Relaxed point defects in GaInAs2 (R3m)

Each is one defect in a periodic cell, named by the atoms that it adds and removes. Nearby atoms may have rearranged, and its site needn't be the most stable one. Unless it was free, the lattice is the bulk crystal's, which may come from another functional.

In in place of one As atom (As23Ga12In13, charge -2), loosely relaxed in r2SCAN+rVV10:
48
Lattice="-8.2934 2.3941 -6.7959 -2.0734 -8.3794 -6.7959 -10.3668 1.197 6.7959" pbc="T T T"
As -10.419 -6.019 -11.079
In -10.346 -3.59 -10.206
As -14.467 -3.593 -7.572
As -10.355 -3.622 -7.573
As -6.161 -3.557 -7.589
As -4.193 -7.212 -7.482
As -8.345 -0.029 -7.483
Ga -8.224 -4.748 -6.863
Ga -16.543 -4.755 -6.78
Ga -12.435 -4.791 -6.841
Ga -10.378 -1.25 -6.79
Ga -8.328 2.371 -6.736
As -8.293 -4.794 -4.453
As -12.448 -4.803 -4.422
As -4.148 -4.787 -4.355
As -14.497 -1.189 -4.366
As -6.221 -1.199 -4.355
As -16.515 -4.819 -4.321
As -10.387 -1.22 -4.344
As -18.652 -1.129 -4.327
As -12.466 2.384 -4.343
In -10.365 -5.991 -3.429
In -6.25 -5.975 -3.402
In -16.59 -2.397 -3.43
In -12.455 -2.443 -3.362
In -8.297 -2.434 -3.405
In -4.142 -2.39 -3.374
In -14.559 1.207 -3.362
In -6.205 1.214 -3.41
In -14.47 -5.996 -3.31
In -10.409 1.167 -3.334
As -8.269 -2.354 -0.779
As -6.238 1.222 -0.776
In -10.388 -6.005 -0.743
As -12.41 -2.4 -0.727
As -4.141 -2.39 -0.742
As -14.503 1.224 -0.727
As -10.415 1.168 -0.722
Ga -14.484 -3.596 -0.005
Ga -10.316 -3.576 0.007
Ga -6.209 -3.585 -0.019
Ga -16.578 0.028 -0.004
Ga -12.498 -0.035 0.001
Ga -8.291 0.003 -0.046
Ga -4.194 0.018 0.006
As -8.309 -0.008 2.373
As -12.435 0.001 2.457
In -10.355 -1.164 3.483

In in place of one As atom (As23Ga12In13, charge -1, atomic moments summing to 0.6 μB), relaxed in r2SCAN+rVV10:
48
Lattice="-8.2934 2.3941 -6.7959 -2.0734 -8.3794 -6.7959 -10.3668 1.197 6.7959" pbc="T T T"
As -10.389 -5.999 -11.165
In -10.345 -3.601 -10.209
As -10.348 -3.631 -7.564
As -6.182 -3.572 -7.553
As -4.234 -7.202 -7.504
As -14.436 -3.595 -7.544
As -8.355 -0.065 -7.504
Ga -16.507 -4.781 -6.834
Ga -12.403 -4.808 -6.82
Ga -8.245 -4.763 -6.819
Ga -10.395 -1.258 -6.788
As -16.55 -4.8 -4.359
As -12.465 -4.782 -4.374
As -8.274 -4.781 -4.375
As -18.65 -1.164 -4.356
As -14.51 -1.197 -4.353
As -4.14 -4.785 -4.346
As -10.38 -1.213 -4.344
As -6.213 -1.196 -4.348
As -12.458 2.388 -4.343
In -10.378 -5.998 -3.492
In -6.216 -5.987 -3.375
In -16.597 -2.404 -3.398
In -8.292 -2.395 -3.376
In -4.134 -2.388 -3.375
In -14.529 1.19 -3.351
In -10.375 1.19 -3.377
In -6.216 1.218 -3.416
In -14.515 -5.991 -3.332
In -12.452 -2.405 -3.347
As -6.243 1.232 -0.77
In -10.387 -6.001 -0.7
As -12.425 -2.384 -0.722
As -4.147 -2.395 -0.743
As -8.258 -2.329 -0.75
As -14.498 1.198 -0.725
As -10.395 1.179 -0.742
Ga -0.095 -0.055 -0.054
Ga -14.489 -3.597 0.008
Ga -6.208 -3.585 -0.003
Ga -10.318 -3.535 -0.034
Ga -16.582 0.021 0.006
Ga -12.48 -0.025 -0.001
Ga -8.289 0.037 -0.029
Ga -4.211 0.005 0.009
As -8.3 -0.03 2.416
As -12.426 0.006 2.452
In -10.371 -1.199 3.464
